Relaxed structures from a DFT study of Al(CH3)3F adsorbed on Al-terminated Al3Ta(110)

They can include metastable forms and reference structures, such as a clean host or a free molecule. Learned potentials proposed many of the starting structures, and made any amorphous part.

A slab (Al67C3FH9Ta18), relaxed in rev-vdW-DF2 with the first 48 atoms held:
98
Lattice="10.8783 0 0 -2.7196 12.8247 0 0 0 27.5" pbc="T T F"
Al 1.36 2.138 6
Al 4.079 2.138 6
Al 6.799 2.138 6
Al 9.518 2.138 6
Al -1.36 6.412 6
Al 1.36 6.412 6
Al 4.079 6.412 6
Al 6.799 6.412 6
Al -1.36 10.687 6
Al 1.36 10.687 6
Al 4.079 10.687 6
Al 6.799 10.687 6
Al 0 0 7.36
Ta 2.72 0 7.36
Al 5.439 0 7.36
Ta 8.159 0 7.36
Ta 0 4.275 7.36
Al 2.72 4.275 7.36
Ta 5.439 4.275 7.36
Al 8.159 4.275 7.36
Al 0 8.55 7.36
Ta 2.72 8.55 7.36
Al 5.439 8.55 7.36
Ta 8.159 8.55 7.36
Al 1.36 2.138 8.72
Al 4.079 2.138 8.72
Al 6.799 2.138 8.72
Al 9.518 2.138 8.72
Al -1.36 6.412 8.72
Al 1.36 6.412 8.72
Al 4.079 6.412 8.72
Al 6.799 6.412 8.72
Al -1.36 10.687 8.72
Al 1.36 10.687 8.72
Al 4.079 10.687 8.72
Al 6.799 10.687 8.72
Ta 0 0 10.079
Al 2.72 0 10.079
Ta 5.439 0 10.079
Al 8.159 0 10.079
Al 0 4.275 10.079
Ta 2.72 4.275 10.079
Al 5.439 4.275 10.079
Ta 8.159 4.275 10.079
Ta 0 8.55 10.079
Al 2.72 8.55 10.079
Ta 5.439 8.55 10.079
Al 8.159 8.55 10.079
Al 1.36 2.139 11.414
Al 4.081 2.133 11.417
Al 6.796 2.136 11.409
Al 9.518 2.141 11.413
Al -1.357 6.412 11.413
Al 1.359 6.416 11.416
Al 4.081 6.411 11.415
Al 6.799 6.408 11.414
Al -1.358 10.689 11.397
Al 1.361 10.687 11.447
Al 4.077 10.684 11.402
Al 6.799 10.687 11.403
Ta 0 4.279 12.792
Ta 5.44 4.263 12.795
Ta 8.161 8.549 12.785
Ta 2.728 8.563 12.783
Ta -0.009 12.814 12.779
Ta 5.437 12.819 12.781
Al 10.871 0.01 12.985
Al 2.72 4.272 13.013
Al 8.16 4.274 13.002
Al 5.445 8.545 12.999
Al 0.011 8.582 13.015
Al 2.709 12.785 13.018
Al 6.799 2.127 14.046
Al -1.382 10.709 14.019
Al 6.802 10.691 14.036
Al 1.364 2.123 14.054
Al 4.074 2.114 14.068
Al 9.519 2.132 14.054
Al -1.355 6.417 14.051
Al 1.369 6.428 14.055
Al 4.077 6.42 14.056
Al 6.797 6.409 14.055
Al 4.1 10.664 14.051
Al 1.353 10.681 14.226
F 1.296 10.677 16.023
H 5.6 0.64 16.141
H 4.692 10.987 16.373
H 3.991 9.402 16.841
H 4.001 0.851 16.919
C 5.026 0.469 17.074
C 4.078 10.461 17.137
Al 2.312 11.34 17.489
H 5.494 1.089 17.857
H 4.712 10.482 18.043
C 1.283 10.698 19.039
H 0.253 11.092 19.042
H 1.21 9.598 19.062
H 1.741 11.005 19.994

A slab (Al67C3FH9Ta18), relaxed in rev-vdW-DF2 with the first 48 atoms held:
98
Lattice="10.8783 0 0 -2.7196 12.8247 0 0 0 27.5" pbc="T T F"
Al 1.36 2.138 6
Al 4.079 2.138 6
Al 6.799 2.138 6
Al 9.518 2.138 6
Al -1.36 6.412 6
Al 1.36 6.412 6
Al 4.079 6.412 6
Al 6.799 6.412 6
Al -1.36 10.687 6
Al 1.36 10.687 6
Al 4.079 10.687 6
Al 6.799 10.687 6
Al 0 0 7.36
Ta 2.72 0 7.36
Al 5.439 0 7.36
Ta 8.159 0 7.36
Ta 0 4.275 7.36
Al 2.72 4.275 7.36
Ta 5.439 4.275 7.36
Al 8.159 4.275 7.36
Al 0 8.55 7.36
Ta 2.72 8.55 7.36
Al 5.439 8.55 7.36
Ta 8.159 8.55 7.36
Al 1.36 2.138 8.72
Al 4.079 2.138 8.72
Al 6.799 2.138 8.72
Al 9.518 2.138 8.72
Al -1.36 6.412 8.72
Al 1.36 6.412 8.72
Al 4.079 6.412 8.72
Al 6.799 6.412 8.72
Al -1.36 10.687 8.72
Al 1.36 10.687 8.72
Al 4.079 10.687 8.72
Al 6.799 10.687 8.72
Ta 0 0 10.079
Al 2.72 0 10.079
Ta 5.439 0 10.079
Al 8.159 0 10.079
Al 0 4.275 10.079
Ta 2.72 4.275 10.079
Al 5.439 4.275 10.079
Ta 8.159 4.275 10.079
Ta 0 8.55 10.079
Al 2.72 8.55 10.079
Ta 5.439 8.55 10.079
Al 8.159 8.55 10.079
Al 1.357 2.138 11.41
Al 4.079 2.141 11.414
Al 6.798 2.138 11.409
Al 9.519 2.135 11.421
Al -1.359 6.41 11.414
Al 1.361 6.409 11.414
Al 4.082 6.415 11.413
Al 6.798 6.417 11.417
Al -1.361 10.685 11.398
Al 1.36 10.686 11.406
Al 4.081 10.688 11.401
Al 6.799 10.688 11.447
Ta 2.716 0 12.785
Ta 0.001 4.266 12.795
Ta 5.439 4.28 12.792
Ta 2.722 8.555 12.788
Ta 8.168 8.563 12.787
Ta 5.429 12.814 12.764
Al 5.432 0.003 12.987
Al 2.721 4.276 13.001
Al 8.161 4.266 13.021
Al 0.008 8.54 12.989
Al 5.449 8.593 13.03
Al 8.145 12.798 13.008
Al 1.357 2.134 14.045
Al 6.802 2.12 14.041
Al -1.337 10.669 14.02
Al 1.36 10.687 14.044
Al 4.059 10.723 14.042
Al 4.083 2.136 14.056
Al 9.51 2.106 14.088
Al 1.36 6.411 14.054
Al 4.084 6.421 14.051
Al 6.806 6.426 14.055
Al 9.516 6.42 14.054
Al 6.802 10.7 14.224
F 6.857 10.762 16.024
H 3.802 12.269 16.342
H 10.476 0.674 16.367
H 8.828 1.384 16.486
H 3.994 10.518 16.705
C 9.59 0.787 17.023
C 4.185 11.545 17.084
Al 6.136 11.793 17.457
H 9.913 1.374 17.898
H 3.544 11.642 17.978
C 6.89 10.884 19.033
H 7.992 10.902 19.033
H 6.582 9.826 19.088
H 6.566 11.359 19.974

A slab (Al67C3FH9Ta18), relaxed in rev-vdW-DF2 with the first 48 atoms held:
98
Lattice="10.8783 0 0 -2.7196 12.8247 0 0 0 27.5" pbc="T T F"
Al 1.36 2.138 6
Al 4.079 2.138 6
Al 6.799 2.138 6
Al 9.518 2.138 6
Al -1.36 6.412 6
Al 1.36 6.412 6
Al 4.079 6.412 6
Al 6.799 6.412 6
Al -1.36 10.687 6
Al 1.36 10.687 6
Al 4.079 10.687 6
Al 6.799 10.687 6
Al 0 0 7.36
Ta 2.72 0 7.36
Al 5.439 0 7.36
Ta 8.159 0 7.36
Ta 0 4.275 7.36
Al 2.72 4.275 7.36
Ta 5.439 4.275 7.36
Al 8.159 4.275 7.36
Al 0 8.55 7.36
Ta 2.72 8.55 7.36
Al 5.439 8.55 7.36
Ta 8.159 8.55 7.36
Al 1.36 2.138 8.72
Al 4.079 2.138 8.72
Al 6.799 2.138 8.72
Al 9.518 2.138 8.72
Al -1.36 6.412 8.72
Al 1.36 6.412 8.72
Al 4.079 6.412 8.72
Al 6.799 6.412 8.72
Al -1.36 10.687 8.72
Al 1.36 10.687 8.72
Al 4.079 10.687 8.72
Al 6.799 10.687 8.72
Ta 0 0 10.079
Al 2.72 0 10.079
Ta 5.439 0 10.079
Al 8.159 0 10.079
Al 0 4.275 10.079
Ta 2.72 4.275 10.079
Al 5.439 4.275 10.079
Ta 8.159 4.275 10.079
Ta 0 8.55 10.079
Al 2.72 8.55 10.079
Ta 5.439 8.55 10.079
Al 8.159 8.55 10.079
Al 1.361 2.135 11.412
Al 4.077 2.142 11.417
Al 6.799 2.14 11.414
Al 9.517 2.134 11.413
Al 1.361 6.415 11.397
Al 4.083 6.409 11.43
Al 9.516 6.416 11.384
Al -1.36 10.691 11.416
Al 1.36 10.692 11.411
Al 4.084 10.681 11.411
Al 6.798 10.681 11.409
Al 6.799 6.409 11.451
Ta 2.718 0.003 12.79
Ta -0.002 4.275 12.781
Ta 5.436 4.292 12.777
Ta 2.717 8.542 12.78
Ta 8.164 8.533 12.793
Ta 5.44 12.817 12.794
Al 0.001 -0.001 13.003
Al 5.438 0.004 13.007
Al 2.721 4.295 13.011
Al 8.152 4.296 12.974
Al 5.443 8.479 13.044
Al 0.003 8.572 12.975
Al -1.335 6.439 13.989
Al 1.343 6.431 14.016
Al 4.076 10.671 14.04
Al 6.798 10.677 14.041
Al 1.362 2.141 14.05
Al 9.512 2.141 14.051
Al 4.086 2.156 14.052
Al 6.791 2.154 14.05
Al -1.363 10.677 14.055
Al 1.362 10.68 14.052
Al 4.052 6.399 14.166
Al 6.813 6.343 14.26
H 7.856 5.274 15.788
F 4.122 6.524 16.01
H 6.538 9.121 16.224
C 7.068 5.676 16.455
H 6.57 4.754 16.806
H 4.953 9.427 16.984
Al 5.511 6.909 17.134
C 5.884 8.84 17.068
H 7.686 6.085 17.282
H 6.389 9.17 17.992
H 4.694 5.015 18.702
C 4.999 6.067 18.83
H 4.15 6.594 19.295
H 5.82 6.079 19.564

A slab (Al67C3FH9Ta18), relaxed in rev-vdW-DF2 with the first 48 atoms held:
98
Lattice="10.8783 0 0 -2.7196 12.8247 0 0 0 27.5" pbc="T T F"
Al 1.36 2.138 6
Al 4.079 2.138 6
Al 6.799 2.138 6
Al 9.518 2.138 6
Al -1.36 6.412 6
Al 1.36 6.412 6
Al 4.079 6.412 6
Al 6.799 6.412 6
Al -1.36 10.687 6
Al 1.36 10.687 6
Al 4.079 10.687 6
Al 6.799 10.687 6
Al 0 0 7.36
Ta 2.72 0 7.36
Al 5.439 0 7.36
Ta 8.159 0 7.36
Ta 0 4.275 7.36
Al 2.72 4.275 7.36
Ta 5.439 4.275 7.36
Al 8.159 4.275 7.36
Al 0 8.55 7.36
Ta 2.72 8.55 7.36
Al 5.439 8.55 7.36
Ta 8.159 8.55 7.36
Al 1.36 2.138 8.72
Al 4.079 2.138 8.72
Al 6.799 2.138 8.72
Al 9.518 2.138 8.72
Al -1.36 6.412 8.72
Al 1.36 6.412 8.72
Al 4.079 6.412 8.72
Al 6.799 6.412 8.72
Al -1.36 10.687 8.72
Al 1.36 10.687 8.72
Al 4.079 10.687 8.72
Al 6.799 10.687 8.72
Ta 0 0 10.079
Al 2.72 0 10.079
Ta 5.439 0 10.079
Al 8.159 0 10.079
Al 0 4.275 10.079
Ta 2.72 4.275 10.079
Al 5.439 4.275 10.079
Ta 8.159 4.275 10.079
Ta 0 8.55 10.079
Al 2.72 8.55 10.079
Ta 5.439 8.55 10.079
Al 8.159 8.55 10.079
Al 1.357 2.139 11.413
Al 4.079 2.141 11.414
Al 6.798 2.137 11.412
Al 9.519 2.134 11.417
Al -1.359 6.409 11.413
Al 1.36 6.408 11.413
Al 4.082 6.416 11.414
Al 6.797 6.418 11.417
Al -1.361 10.685 11.395
Al 1.36 10.685 11.402
Al 4.081 10.689 11.408
Al 6.799 10.689 11.443
Ta 2.717 0 12.784
Ta 0.001 4.269 12.793
Ta 5.439 4.28 12.793
Ta 2.72 8.558 12.785
Ta 8.167 8.563 12.784
Ta 5.432 12.809 12.769
Al 5.435 -0.001 12.991
Al 2.72 4.275 13.003
Al 8.159 4.271 13.015
Al 0.006 8.537 12.985
Al 5.447 8.6 13.034
Al 8.148 12.797 13.011
Al 6.803 2.123 14.046
Al -1.334 10.668 14.015
Al 1.355 10.681 14.034
Al 1.354 2.132 14.052
Al 4.082 2.136 14.055
Al 9.509 2.113 14.066
Al 1.361 6.415 14.053
Al 4.083 6.423 14.051
Al 6.805 6.428 14.054
Al 9.515 6.421 14.053
Al 4.053 10.721 14.081
Al 6.811 10.702 14.215
F 6.917 10.738 16.017
H 3.865 11.937 16.149
H 4.183 10.148 16.349
H 8.764 1.103 16.591
C 4.166 11.139 16.858
H 10.406 0.648 17.119
C 9.334 0.579 17.381
Al 6.036 11.506 17.515
H 3.353 11.06 17.599
H 9.198 1.153 18.312
H 6.44 9.329 18.866
C 6.671 10.397 19.012
H 7.762 10.477 19.151
H 6.21 10.693 19.969

A slab (Al67C3FH9Ta18), relaxed in rev-vdW-DF2 with the first 48 atoms held:
98
Lattice="10.8783 0 0 -2.7196 12.8247 0 0 0 27.5" pbc="T T F"
Al 1.36 2.138 6
Al 4.079 2.138 6
Al 6.799 2.138 6
Al 9.518 2.138 6
Al -1.36 6.412 6
Al 1.36 6.412 6
Al 4.079 6.412 6
Al 6.799 6.412 6
Al -1.36 10.687 6
Al 1.36 10.687 6
Al 4.079 10.687 6
Al 6.799 10.687 6
Al 0 0 7.36
Ta 2.72 0 7.36
Al 5.439 0 7.36
Ta 8.159 0 7.36
Ta 0 4.275 7.36
Al 2.72 4.275 7.36
Ta 5.439 4.275 7.36
Al 8.159 4.275 7.36
Al 0 8.55 7.36
Ta 2.72 8.55 7.36
Al 5.439 8.55 7.36
Ta 8.159 8.55 7.36
Al 1.36 2.138 8.72
Al 4.079 2.138 8.72
Al 6.799 2.138 8.72
Al 9.518 2.138 8.72
Al -1.36 6.412 8.72
Al 1.36 6.412 8.72
Al 4.079 6.412 8.72
Al 6.799 6.412 8.72
Al -1.36 10.687 8.72
Al 1.36 10.687 8.72
Al 4.079 10.687 8.72
Al 6.799 10.687 8.72
Ta 0 0 10.079
Al 2.72 0 10.079
Ta 5.439 0 10.079
Al 8.159 0 10.079
Al 0 4.275 10.079
Ta 2.72 4.275 10.079
Al 5.439 4.275 10.079
Ta 8.159 4.275 10.079
Ta 0 8.55 10.079
Al 2.72 8.55 10.079
Ta 5.439 8.55 10.079
Al 8.159 8.55 10.079
Al 1.358 2.139 11.405
Al 4.079 2.135 11.404
Al 6.8 2.135 11.395
Al 9.519 2.139 11.445
Al 1.361 6.411 11.412
Al 4.08 6.416 11.412
Al 6.802 6.414 11.413
Al 9.518 6.41 11.418
Al -1.363 10.689 11.415
Al 1.358 10.683 11.411
Al 4.078 10.686 11.414
Al 6.801 10.692 11.416
Ta 2.718 0.006 12.786
Ta 8.151 0.014 12.785
Ta 0.006 4.26 12.768
Ta 5.443 4.275 12.784
Ta 2.72 8.55 12.789
Ta 8.158 8.548 12.797
Al -0.008 0.047 13.035
Al 8.17 4.249 13.008
Al 2.724 4.273 12.99
Al -0.001 8.542 13.014
Al 5.439 8.553 13.005
Al 2.713 12.814 12.985
Al 4.083 2.132 14.036
Al 6.774 2.118 14.016
Al 1.357 6.395 14.046
Al 6.803 6.409 14.049
Al 1.385 2.171 14.073
Al -1.349 6.386 14.072
Al 4.076 6.41 14.054
Al -1.363 10.695 14.052
Al 1.356 10.691 14.052
Al 4.082 10.698 14.052
Al 6.796 10.7 14.055
Al 9.508 2.152 14.214
F 9.407 2.2 16.016
H 1.618 3.412 16.163
H 1.275 1.637 16.4
H 8.818 4.988 16.581
H -0.379 5.557 16.77
C 1.277 2.641 16.883
C 9.706 4.949 17.241
Al -0.602 3.05 17.478
H 2.06 2.578 17.658
H 9.424 5.45 18.182
H 9.813 0.966 18.951
C 9.598 2.045 19.028
H 8.506 2.15 19.142
H 10.049 2.392 19.972
